Relaxed point defects in BAs (P63mc)

Each is one defect in a periodic cell, named by the atoms that it adds and removes. Nearby atoms may have rearranged, and its site needn't be the most stable one. Unless it was free, the lattice is the bulk crystal's, which may come from another functional.

Be in place of one B atom (As70B69Be, charge -1), relaxed in r2SCAN:
140
Lattice="-10.098 -5.8301 5.574 -11.781 2.915 -5.574 -3.366 -11.6602 -5.574" pbc="T T T"
As -16.833 -9.707 -9.064
As -13.465 -9.705 -9.065
As -15.147 -6.803 -9.005
B -18.51 -10.687 -8.358
B -15.148 -10.68 -8.363
B -16.827 -7.772 -8.328
B -13.468 -7.771 -8.326
As -23.509 -13.631 -6.299
As -18.515 -10.688 -6.271
As -15.152 -10.681 -6.276
As -11.792 -10.685 -6.275
As -8.437 -10.684 -6.271
As -16.837 -7.776 -6.257
As -13.456 -7.776 -6.256
As -10.097 -7.772 -6.271
As -11.784 -4.859 -6.271
As -15.147 -4.849 -6.256
As -13.463 -1.941 -6.271
B -21.855 -12.647 -5.58
B -18.498 -12.635 -5.571
B -15.143 -12.626 -5.577
B -11.776 -12.629 -5.576
B -20.202 -9.721 -5.573
B -16.835 -9.719 -5.564
B -13.469 -9.72 -5.563
B -10.114 -9.719 -5.573
B -6.757 -9.732 -5.582
B -18.516 -6.806 -5.563
B -15.146 -6.802 -5.562
B -11.776 -6.802 -5.561
B -8.408 -6.805 -5.574
B -16.834 -3.891 -5.563
B -13.461 -3.884 -5.561
B -10.099 -3.888 -5.57
B -11.78 -0.964 -5.574
As -20.201 -15.546 -3.487
As -21.887 -12.637 -3.488
As -18.512 -12.633 -3.485
As -15.147 -12.626 -3.495
As -11.78 -12.626 -3.494
As -8.417 -12.632 -3.484
As -23.57 -9.72 -3.487
As -20.2 -9.719 -3.485
As -16.833 -9.717 -3.482
As -13.465 -9.719 -3.481
As -10.098 -9.715 -3.488
As -6.725 -9.724 -3.49
As -18.515 -6.803 -3.482
As -15.148 -6.802 -3.48
As -11.777 -6.8 -3.479
As -8.409 -6.803 -3.487
As -5.039 -6.808 -3.491
As -16.833 -3.886 -3.481
As -13.461 -3.884 -3.479
As -10.097 -3.886 -3.484
As -6.732 -3.887 -3.486
As -15.146 -0.972 -3.488
As -11.78 -0.965 -3.487
As -8.415 -0.971 -3.486
B -20.2 -13.601 -2.784
B -16.827 -13.603 -2.786
B -13.464 -13.578 -2.796
B -10.1 -13.604 -2.786
B -21.883 -10.691 -2.786
B -18.515 -10.689 -2.782
B -15.151 -10.686 -2.781
B -11.777 -10.684 -2.782
B -8.412 -10.686 -2.784
B -20.198 -7.775 -2.782
B -16.832 -7.775 -2.779
B -13.463 -7.774 -2.781
B -10.092 -7.773 -2.784
B -6.725 -7.778 -2.789
B -3.365 -7.778 -2.753
B -18.513 -4.862 -2.781
B -15.147 -4.858 -2.781
B -11.779 -4.857 -2.777
B -8.414 -4.859 -2.783
B -5.049 -4.866 -2.786
B -16.825 -1.942 -2.782
B -13.461 -1.939 -2.784
B -10.098 -1.942 -2.783
B -6.733 -1.944 -2.783
B -8.423 0.975 -2.786
As -15.202 -16.548 -0.724
As -16.82 -13.607 -0.7
As -10.107 -13.607 -0.698
As -13.463 -13.54 -0.725
As -18.513 -10.686 -0.697
As -15.16 -10.676 -0.698
As -11.768 -10.671 -0.697
As -8.417 -10.688 -0.697
As -20.195 -7.771 -0.697
As -16.83 -7.772 -0.694
As -13.463 -7.771 -0.698
As -10.09 -7.766 -0.701
As -6.729 -7.779 -0.702
As -18.51 -4.873 -0.697
As -15.146 -4.856 -0.698
As -11.778 -4.855 -0.694
As -8.413 -4.855 -0.697
As -5.052 -4.868 -0.701
As -21.879 -4.846 -0.7
As -3.375 -1.963 -0.698
As -16.811 -1.939 -0.697
As -13.455 -1.938 -0.701
As -10.095 -1.941 -0.697
As -6.73 -1.941 -0.7
Be -13.464 -15.547 0.001
B -15.143 -12.606 -0.007
B -11.781 -12.603 -0.005
B -16.831 -9.708 0.003
B -13.465 -9.716 0
B -10.092 -9.703 0.003
B -18.505 -6.808 0.003
B -15.145 -6.801 0.006
B -11.777 -6.805 -0.001
B -8.407 -6.803 -0.002
B -20.173 -3.897 -0.006
B -16.829 -3.889 0.001
B -13.465 -3.883 -0.001
B -10.096 -3.886 0.014
B -6.726 -3.886 -0.002
B -3.375 -3.901 0
B -5.05 -0.973 0.002
B -1.709 -0.986 -0.008
As -13.466 -9.72 2.086
As -10.099 -9.714 2.089
As -15.149 -6.802 2.091
As -11.785 -6.804 2.081
As -8.411 -6.803 2.079
As -13.469 -3.886 2.08
As -10.098 -3.886 2.103
As -6.727 -3.888 2.08
B -11.781 -10.692 2.79
B -13.466 -7.78 2.79
B -10.097 -7.77 2.788
B -15.153 -4.856 2.79
B -11.802 -4.87 2.779
B -8.393 -4.87 2.779

Be in place of one B atom (As70B69Be, atomic moments summing to 0.8 μB), relaxed in r2SCAN:
140
Lattice="-10.098 -5.8301 5.574 -11.781 2.915 -5.574 -3.366 -11.6602 -5.574" pbc="T T T"
As -16.829 -9.704 -9.066
As -13.461 -9.702 -9.067
As -15.145 -6.799 -9.008
B -18.508 -10.688 -8.358
B -15.146 -10.683 -8.362
B -16.826 -7.774 -8.327
B -13.466 -7.774 -8.324
As -23.509 -13.637 -6.303
As -18.514 -10.69 -6.274
As -15.149 -10.682 -6.278
As -11.787 -10.686 -6.277
As -8.43 -10.687 -6.275
As -16.836 -7.778 -6.26
As -13.454 -7.778 -6.257
As -10.095 -7.773 -6.273
As -11.782 -4.86 -6.274
As -15.145 -4.85 -6.258
As -13.462 -1.943 -6.273
B -21.858 -12.64 -5.576
B -18.5 -12.63 -5.57
B -15.143 -12.622 -5.576
B -11.774 -12.625 -5.574
B -20.2 -9.718 -5.572
B -16.831 -9.715 -5.563
B -13.464 -9.716 -5.56
B -10.106 -9.714 -5.571
B -6.747 -9.725 -5.578
B -18.514 -6.803 -5.563
B -15.143 -6.799 -5.562
B -11.774 -6.798 -5.56
B -8.404 -6.8 -5.573
B -16.832 -3.887 -5.562
B -13.458 -3.881 -5.561
B -10.097 -3.886 -5.57
B -11.776 -0.963 -5.573
As -20.199 -15.543 -3.49
As -21.886 -12.633 -3.489
As -18.511 -12.629 -3.488
As -15.146 -12.622 -3.498
As -11.778 -12.623 -3.496
As -8.414 -12.629 -3.486
As -23.569 -9.717 -3.49
As -20.199 -9.717 -3.489
As -16.832 -9.715 -3.484
As -13.462 -9.715 -3.482
As -10.095 -9.712 -3.49
As -6.721 -9.719 -3.491
As -18.514 -6.802 -3.485
As -15.146 -6.799 -3.482
As -11.774 -6.798 -3.482
As -8.406 -6.799 -3.49
As -5.036 -6.803 -3.493
As -16.831 -3.883 -3.483
As -13.46 -3.88 -3.482
As -10.096 -3.884 -3.487
As -6.729 -3.884 -3.488
As -15.144 -0.969 -3.491
As -11.777 -0.963 -3.49
As -8.413 -0.969 -3.488
B -20.199 -13.603 -2.783
B -16.827 -13.604 -2.785
B -13.464 -13.58 -2.796
B -10.1 -13.606 -2.785
B -21.883 -10.692 -2.785
B -18.515 -10.69 -2.781
B -15.15 -10.686 -2.78
B -11.776 -10.686 -2.781
B -8.41 -10.687 -2.783
B -20.197 -7.777 -2.782
B -16.83 -7.776 -2.778
B -13.462 -7.774 -2.78
B -10.09 -7.773 -2.784
B -6.724 -7.778 -2.788
B -3.365 -7.78 -2.751
B -18.511 -4.866 -2.78
B -15.146 -4.858 -2.78
B -11.778 -4.858 -2.777
B -8.412 -4.859 -2.782
B -5.048 -4.866 -2.784
B -16.825 -1.943 -2.781
B -13.46 -1.94 -2.783
B -10.097 -1.943 -2.782
B -6.731 -1.945 -2.782
B -8.42 0.973 -2.784
As -15.197 -16.552 -0.729
As -16.817 -13.606 -0.702
As -10.107 -13.608 -0.701
As -13.462 -13.542 -0.728
As -18.51 -10.687 -0.7
As -15.159 -10.675 -0.7
As -11.768 -10.673 -0.699
As -8.416 -10.689 -0.699
As -20.193 -7.774 -0.7
As -16.829 -7.773 -0.697
As -13.462 -7.772 -0.7
As -10.089 -7.768 -0.704
As -6.727 -7.78 -0.703
As -21.877 -4.85 -0.702
As -18.508 -4.877 -0.7
As -15.145 -4.857 -0.7
As -11.778 -4.857 -0.697
As -8.411 -4.857 -0.699
As -5.05 -4.868 -0.702
As -3.374 -1.963 -0.702
As -16.815 -1.941 -0.7
As -13.456 -1.939 -0.704
As -10.095 -1.942 -0.699
As -6.729 -1.942 -0.702
Be -13.46 -15.539 0.005
B -15.14 -12.601 -0.005
B -11.779 -12.6 -0.003
B -16.829 -9.704 0.004
B -13.462 -9.712 0.001
B -10.09 -9.701 0.004
B -18.503 -6.806 0.004
B -15.142 -6.797 0.006
B -11.774 -6.801 0
B -8.406 -6.8 -0.002
B -20.17 -3.894 -0.005
B -16.829 -3.885 0.002
B -13.462 -3.879 0.001
B -10.093 -3.882 0.015
B -6.724 -3.882 0
B -3.371 -3.896 0.002
B -5.047 -0.969 0.004
B -1.704 -0.982 -0.006
As -13.463 -9.718 2.084
As -10.097 -9.713 2.086
As -15.146 -6.799 2.088
As -11.781 -6.803 2.078
As -8.409 -6.803 2.076
As -13.467 -3.882 2.078
As -10.096 -3.883 2.099
As -6.726 -3.884 2.078
B -11.781 -10.694 2.791
B -13.465 -7.781 2.79
B -10.096 -7.774 2.789
B -15.151 -4.858 2.791
B -11.802 -4.874 2.78
B -8.394 -4.875 2.78
